Relaxed surfaces of GaCu3Te4 (I-42m)

Miller indices refer to the conventional cell with roughly a = 5.9 Å, c = 11.8 Å. A slab's termination, or an adsorbate's site, needn't be the most stable one. Unless it was free, the lattice is the bulk crystal's, which may come from another functional.

A (001) slab (9 Cu, 3 Ga and 12 Te atoms), relaxed in r2SCAN+rVV10:
24
Lattice="5.8707 0 0 0 5.8707 0 0 0 32.1087" pbc="T T F"
Te 4.337 1.46 8.508
Te 1.534 4.411 8.508
Cu 0 2.935 9.944
Ga 0 0 10.025
Cu 2.935 2.935 10.042
Te 1.551 1.472 11.645
Te 4.319 4.398 11.645
Cu 0 2.935 13.013
Cu 2.935 0 13.178
Te 4.469 1.448 14.524
Te 1.402 4.423 14.524
Cu 0 0 16.054
Ga 2.935 2.935 16.054
Te 1.402 1.448 17.585
Te 4.469 4.423 17.585
Cu 2.935 0 18.931
Cu 0 2.935 19.095
Te 4.319 1.472 20.464
Te 1.551 4.398 20.464
Ga 0 0 22.084
Cu 2.935 2.935 22.066
Cu 0 2.935 22.164
Te 1.534 1.46 23.601
Te 4.337 4.411 23.601

A (001) slab (9 Cu, 3 Ga and 12 Te atoms), relaxed in r2SCAN+rVV10 with the first 12 atoms held:
24
Lattice="5.8707 0 0 0 5.8707 0 0 0 30.5822" pbc="T T F"
Cu 0 0 11.553
Ga 2.935 2.935 11.553
Te 1.425 1.425 13.08
Te 4.446 4.446 13.08
Cu 2.935 0 14.528
Cu 0 2.935 14.528
Te 4.36 1.511 15.976
Te 1.511 4.36 15.976
Ga 0 0 17.503
Cu 2.935 2.935 17.503
Te 1.511 1.511 19.029
Te 4.36 4.36 19.029
Te 1.941 1.941 7.196
Te 3.925 3.925 7.199
Cu 5.869 2.933 8.533
Cu 2.933 5.869 8.533
Te 4.474 1.392 10.032
Te 1.392 4.474 10.032
Cu 2.952 0 20.572
Cu 0 2.952 20.572
Cu 0.807 0.807 21.454
Ga 4.202 4.202 22.02
Te 4.371 1.378 22.3
Te 1.378 4.371 22.3

A (110) slab (9 Cu, 3 Ga and 12 Te atoms), relaxed in r2SCAN+rVV10 with the first 8 atoms held:
24
Lattice="7.2547 0 0 -2.5039 6.8089 0 0 0 24.6987" pbc="T T F"
Cu 3.627 0 11.342
Te 3.627 2.531 11.281
Cu -1.252 3.404 11.342
Te -1.252 5.935 11.403
Cu 0 0 13.418
Te -0.099 2.526 13.418
Ga 2.375 3.404 13.418
Te 2.346 6.03 13.418
Te -1.467 6.085 6.927
Te 3.772 2.43 7.139
Cu 3.237 0.098 7.73
Cu 5.776 3.737 7.73
Cu 2.518 3.305 9.099
Ga -2.476 6.789 9.215
Te 0.052 2.621 9.328
Te 2.308 5.856 9.328
Te -1.164 5.874 15.373
Te 3.681 2.494 15.497
Cu -1.154 3.319 15.638
Cu 1.237 6.747 15.638
Cu 2.035 3.642 16.947
Ga 6.947 0.215 16.992
Te -0.061 2.611 17.819
Te 2.279 5.965 17.819

A (213) slab (15 Cu, 5 Ga and 20 Te atoms), relaxed in r2SCAN+rVV10 with the first 16 atoms held:
40
Lattice="7.2547 0 0 2.3754 12.9106 0 0 0 24.9592" pbc="T T F"
Te 2.405 12.218 10.51
Cu 3.627 10.011 10.714
Te 3.627 1.276 10.95
Cu 7.255 12.013 11.261
Te 7.354 3.338 11.509
Cu 1.252 1.104 11.809
Te 3.627 5.398 12.077
Ga 4.879 3.107 12.356
Te 7.284 7.316 12.699
Cu 1.252 5.109 12.903
Te 3.627 9.285 13.139
Cu 4.879 7.111 13.451
Te 7.354 11.347 13.698
Cu 8.507 9.113 13.998
Te 1.252 0.496 14.266
Ga 4.879 11.115 14.545
Te 2.596 0.165 6.989
Te 6.101 2.382 7.485
Ga 0.441 0.585 8.302
Cu 3.751 1.933 8.476
Te 2.562 4.152 8.553
Te 6.133 6.175 8.663
Cu 7.369 3.982 9.034
Cu 6.313 12.39 8.985
Te 2.587 8.269 9.168
Cu 3.767 6.063 9.614
Te 6.045 10.133 10.008
Ga 7.473 7.858 10.115
Cu 6.521 4.841 14.482
Cu 2.695 2.455 14.827
Te 5.182 2.599 14.897
Cu 6.093 0.214 15.218
Ga 3.048 6.804 15.255
Te 1.615 4.603 15.471
Cu 8.554 10.727 15.94
Te 5.521 6.557 16.051
Cu 6.791 8.752 16.184
Te 1.986 8.541 16.865
Te 5.35 10.645 17.107
Te 7.544 12.405 17.534

A (102) slab (15 Cu, 5 Ga and 20 Te atoms), relaxed in r2SCAN+rVV10:
40
Lattice="5.8707 0 0 0 16.7168 0 0 0 22.7337" pbc="T T F"
Te 1.375 0.15 6.762
Te 1.418 4.318 6.834
Te 1.504 8.477 7.14
Te 1.701 12.776 7.25
Ga 2.584 2.209 7.656
Cu 2.513 6.302 7.827
Cu 2.574 10.58 7.822
Cu 2.606 14.998 7.816
Cu 0.196 0.123 9.031
Cu 0.191 4.334 9.067
Te 4.591 14.738 9.247
Te 4.582 2.218 9.278
Te 4.473 6.319 9.34
Ga 0.066 8.513 9.292
Cu 0.214 12.666 9.254
Te 4.456 10.711 9.428
Cu 2.994 2.218 11.237
Te 1.548 4.312 11.248
Te 1.472 0.169 11.257
Cu 2.976 6.408 11.367
Ga 3.04 14.767 11.367
Te 1.548 8.504 11.486
Cu 2.994 10.598 11.497
Te 1.472 12.648 11.477
Te 4.456 2.105 13.306
Ga 0.066 4.303 13.442
Te 4.473 6.498 13.394
Cu 0.214 0.15 13.479
Te 4.582 10.598 13.455
Te 4.591 14.796 13.487
Cu 0.191 8.483 13.667
Cu 0.196 12.694 13.703
Cu 2.574 2.237 14.912
Cu 2.513 6.515 14.907
Cu 2.606 14.535 14.918
Ga 2.584 10.607 15.077
Te 1.701 0.041 15.484
Te 1.504 4.339 15.594
Te 1.418 8.499 15.9
Te 1.375 12.667 15.971

A (211) slab (12 Cu, 4 Ga and 16 Te atoms), relaxed in r2SCAN+rVV10 with the first 12 atoms held:
32
Lattice="7.2547 0 0 0.1285 11.0247 0 0 0 24.205" pbc="T T F"
Cu 0.128 9.462 10.335
Te 4.978 10.183 10.628
Cu 6.131 5.526 10.976
Te 3.756 6.313 11.361
Ga 4.879 1.591 11.617
Te 2.405 2.405 11.947
Cu 3.756 8.68 12.258
Te 1.38 9.512 12.53
Cu 2.504 4.745 12.899
Te 0.099 5.466 13.192
Cu 1.252 0.809 13.539
Te 6.131 1.596 13.925
Te 3.884 7.834 7.16
Te 2.352 3.929 7.805
Cu 5.731 8.605 8.635
Cu 3.499 9.791 8.643
Te 1.348 10.998 8.729
Ga 2.734 6.254 8.924
Te 0.21 7.049 9.503
Cu 1.292 2.36 9.569
Cu 3.697 2.847 9.597
Te 6.164 3.209 9.935
Ga 7.326 7.885 14.192
Te 4.847 8.765 14.564
Cu 6.348 3.924 14.933
Cu 4.339 0.199 14.953
Te 3.935 4.788 15.025
Cu 3.272 7.122 15.561
Te 2.147 0.761 15.984
Ga 2.101 3.302 15.98
Te 1.081 7.407 16.638
Te 0.214 4.696 17.103

A (101) slab (18 Cu, 6 Ga and 24 Te atoms), relaxed in r2SCAN+rVV10 with the first 22 atoms held:
48
Lattice="7.2547 0 0 -2.5039 10.7374 0 0 0 30.0544" pbc="T T F"
Te 0.029 4.755 11.792
Te 2.405 10.123 11.792
Cu 4.879 4.261 12.395
Cu 0 9.63 12.395
Te 1.252 1.004 12.997
Te 3.627 6.373 12.997
Cu 6.131 0.497 13.711
Cu 1.252 5.866 13.711
Te 4.978 2.659 14.348
Te 0.099 8.028 14.348
Ga 2.504 2.102 15.027
Ga 4.879 7.471 15.027
Te 1.252 4.308 15.706
Te 3.627 9.676 15.706
Cu 6.131 3.707 16.343
Cu 1.252 9.076 16.343
Te 2.533 0.437 17.057
Te 4.909 5.806 17.057
Cu 2.504 5.312 17.66
Cu -2.375 10.681 17.66
Te 6.131 2.055 18.262
Te 1.252 7.424 18.262
Te 3.776 0.081 7.54
Te -0.92 4.616 7.793
Cu 4.18 4.977 8.899
Te 2.471 6.812 8.893
Cu -0.795 10.479 8.876
Te 0.062 1.798 8.951
Cu 2.25 9.307 9.291
Ga -0.009 6.271 9.645
Ga 4.879 1.129 9.67
Te -1.28 8.544 10.395
Te 3.548 3.21 10.551
Cu 3.523 7.942 10.967
Cu 1.142 2.607 11.056
Cu 3.833 1.339 19.018
Cu -1.07 6.676 19.151
Te 2.507 3.481 19.487
Te 5.097 8.975 19.542
Cu 1.216 5.712 20.267
Ga 2.584 8.55 20.323
Ga -0.006 2.955 20.452
Cu 3.657 5.254 20.825
Te 1.393 10.736 21.122
Cu -1.118 10.555 21.195
Te -1.131 5.21 21.267
Te 2.414 6.844 22.268
Te -0.226 1.233 22.354

A (111) slab (18 Cu, 6 Ga and 24 Te atoms), relaxed in r2SCAN+rVV10 with the first 20 atoms held:
48
Lattice="8.3024 0 0 -4.1512 12.6025 0 0 0 25.5416" pbc="T T F"
Cu 2.076 2.125 10.572
Cu 6.227 2.125 10.572
Te -2.136 9.794 11.05
Te 2.136 9.794 11.05
Ga 0 11.235 11.552
Cu 4.151 11.235 11.552
Te 0 6.395 11.998
Te 4.151 6.355 12.113
Cu -2.076 7.743 12.532
Cu 2.076 7.743 12.532
Te 2.136 2.809 13.009
Te 6.166 2.809 13.009
Ga 0 4.25 13.512
Cu 4.151 4.25 13.512
Te 4.151 12.013 13.958
Te 0 11.973 14.072
Cu 2.076 0.758 14.492
Cu 6.227 0.758 14.492
Te -2.015 8.426 14.969
Te 2.015 8.426 14.969
Te -2.018 11.058 6.852
Te 2.029 11.057 6.851
Cu 0.007 11.909 8.043
Ga 4.156 11.905 7.97
Te 4.153 7.697 8.089
Te 0.002 7.763 8.421
Cu -2.106 9.145 8.553
Cu 2.109 9.144 8.553
Te 2.026 4.158 9.035
Te 6.278 4.158 9.036
Cu 0.001 5.57 9.598
Ga 4.152 5.576 9.613
Te 4.152 0.773 10.027
Te 0 0.746 10.116
Cu 0 1.977 15.546
Ga 4.151 9.851 15.531
Cu -1.96 6.087 15.723
Cu 1.961 6.087 15.722
Cu 0 9.94 15.687
Te 4.151 4.996 16.033
Te 0 4.639 16.121
Ga 4.152 2.442 16.336
Te 1.967 1.354 17.114
Te 6.336 1.354 17.114
Cu -1.925 11.48 17.323
Cu 1.925 11.48 17.323
Te 4.151 10.44 18.022
Te 0 10.197 18.176

A (114) slab (15 Cu, 5 Ga and 20 Te atoms), relaxed in r2SCAN+rVV10 with the first 16 atoms held:
40
Lattice="8.3024 0 0 4.1512 10.2141 0 0 0 25.2401" pbc="T T F"
Cu 4.151 6.931 10.789
Ga 8.302 6.931 10.789
Te 8.302 9.557 10.785
Te 4.151 9.458 10.856
Cu 2.076 0.137 11.998
Cu 6.227 0.137 11.998
Te 2.015 2.668 11.966
Te 6.288 2.668 11.966
Ga 4.151 3.557 13.207
Cu 8.302 3.557 13.207
Te 4.151 6.182 13.203
Te 8.302 6.084 13.274
Cu 6.227 6.977 14.416
Cu 10.378 6.977 14.416
Te 6.288 9.507 14.384
Te 10.317 9.507 14.384
Te 6.181 9.644 6.911
Te 10.384 9.674 6.91
Te 8.285 2.807 8.201
Cu 4.129 0.094 8.278
Ga 8.288 0.203 8.373
Te 4.129 2.557 8.595
Cu 6.978 8.186 8.736
Cu 9.543 8.155 8.663
Cu 1.999 3.434 9.545
Te 10.447 6.002 9.55
Cu 6.263 3.424 9.552
Te 6.147 5.984 9.582
Cu 1.931 4.368 15.022
Ga 8.266 0.263 15.567
Te 4.035 2.806 15.677
Te 8.233 2.902 15.674
Cu 4.157 0.11 15.75
Cu 6.106 4.251 15.804
Te 10.386 6.082 16.939
Ga 8.438 7.784 16.929
Te 6.201 6.448 17.037
Cu 4.021 7.626 17.173
Te 11.878 9.848 18.128
Te 9.037 9.993 18.206

A (112) slab (12 Cu, 4 Ga and 16 Te atoms), relaxed in r2SCAN+rVV10 with the first 16 atoms held:
32
Lattice="7.2547 0 0 0 8.3024 0 0 0 25.3518" pbc="T T F"
Te 3.627 2.015 10.539
Te 0.099 4.151 10.534
Te 3.627 6.288 10.539
Te 0.029 0 10.634
Cu 4.879 0 11.413
Cu 1.252 2.076 11.413
Ga 4.879 4.151 11.413
Cu 1.252 6.227 11.413
Te 4.978 0 13.939
Te 1.252 2.136 13.944
Te 1.252 6.166 13.944
Te 4.909 4.151 14.038
Ga 2.504 0 14.817
Cu 6.131 2.076 14.817
Cu 2.504 4.151 14.817
Cu 6.131 6.227 14.817
Te 2.537 0 7.108
Te 6.115 2.131 7.089
Te 6.115 6.172 7.089
Te 2.52 4.151 7.475
Ga 0.066 0 8.007
Cu 3.749 2.032 7.997
Cu 0.09 4.151 7.998
Cu 3.749 6.271 7.997
Te 6.081 1.993 17.412
Te 2.572 4.151 17.401
Te 6.081 6.309 17.412
Te 2.536 0 17.474
Ga 0.079 4.151 17.617
Cu 0.151 0 17.766
Cu 3.704 2.077 17.824
Cu 3.704 6.225 17.824

A (116) slab (18 Cu, 6 Ga and 24 Te atoms), relaxed in r2SCAN+rVV10 with the first 16 atoms held:
48
Lattice="8.3024 0 0 0 13.8019 0 0 0 23.7162" pbc="T T F"
Ga 0 6.31 10.709
Cu 4.151 6.31 10.709
Cu 2.076 13.211 10.709
Cu 6.227 13.211 10.709
Te 2.015 1.907 11.121
Te 6.288 1.907 11.121
Te 4.151 8.787 11.218
Te 0 8.896 11.165
Cu 0 2.565 12.498
Ga 4.151 2.565 12.498
Cu 2.076 9.466 12.498
Cu 6.227 9.466 12.498
Te 2.136 11.963 12.91
Te 6.166 11.963 12.91
Te 0 5.041 13.007
Te 4.151 5.15 12.955
Te 0.222 2.614 7.112
Te 4.759 1.646 7.297
Te 1.978 9.562 7.274
Te 6.139 9.581 7.254
Ga 7.113 0.649 7.96
Cu 6.496 3.023 8.774
Cu 6.943 7.808 8.778
Ga 4.058 9.883 8.786
Cu 8.188 10.004 8.771
Cu 3.023 0.868 8.916
Cu 1.829 3.075 8.929
Cu 1.182 7.833 8.857
Te 2.165 5.568 9.336
Te 8.254 12.515 9.349
Te 6.163 5.507 9.357
Te 4.151 12.47 9.529
Cu 4.144 12.585 14.344
Ga 0.028 12.718 14.277
Cu 2.08 5.384 14.436
Cu 6.231 5.518 14.412
Te 1.882 7.996 14.621
Te 4.182 1.316 14.783
Te 0.028 1.53 14.824
Te 6.25 8.21 14.762
Cu 6.206 2.831 15.211
Cu 2.156 2.794 15.265
Ga 3.969 9.238 15.395
Cu 0.007 9.397 15.497
Te 0.607 11.499 16.615
Te 3.493 11.492 16.585
Te 5.588 4.706 16.731
Te 2.787 4.677 16.764

A (103) slab (12 Cu, 4 Ga and 16 Te atoms), relaxed in r2SCAN+rVV10 with the first 12 atoms held:
32
Lattice="5.8707 0 0 -2.9354 10.6275 0 0 0 27.0519" pbc="T T F"
Ga 2.935 0.898 11.238
Te 1.425 3.005 11.657
Cu 2.935 4.996 12.06
Te 1.511 7.059 12.414
Cu 2.935 9.094 12.882
Te 4.446 0.501 13.349
Cu 0 2.564 13.703
Te 4.36 4.555 14.106
Ga 0 6.661 14.525
Te -1.511 8.768 14.944
Cu 2.935 0.132 15.346
Te 1.511 2.194 15.701
Te 1.478 3.676 7.288
Te 1.371 7.837 8.002
Ga 2.578 5.655 8.446
Te 4.51 1.275 9.081
Cu 2.232 2.29 9.223
Cu 2.404 9.573 9.422
Cu 0.058 3.381 9.454
Te -1.336 5.399 10.115
Cu 0.191 7.488 10.239
Te -1.441 9.357 10.852
Cu 3.07 4.179 16.285
Te 1.352 6.128 16.711
Cu 3.066 8.043 17.064
Cu -1.21 5.902 17.349
Te 1.612 10.152 17.265
Ga 0.056 1.726 17.819
Te 4.092 3.535 18.526
Cu -0.411 10.008 18.73
Te -1.294 7.75 19.071
Te 1.969 1.605 19.652
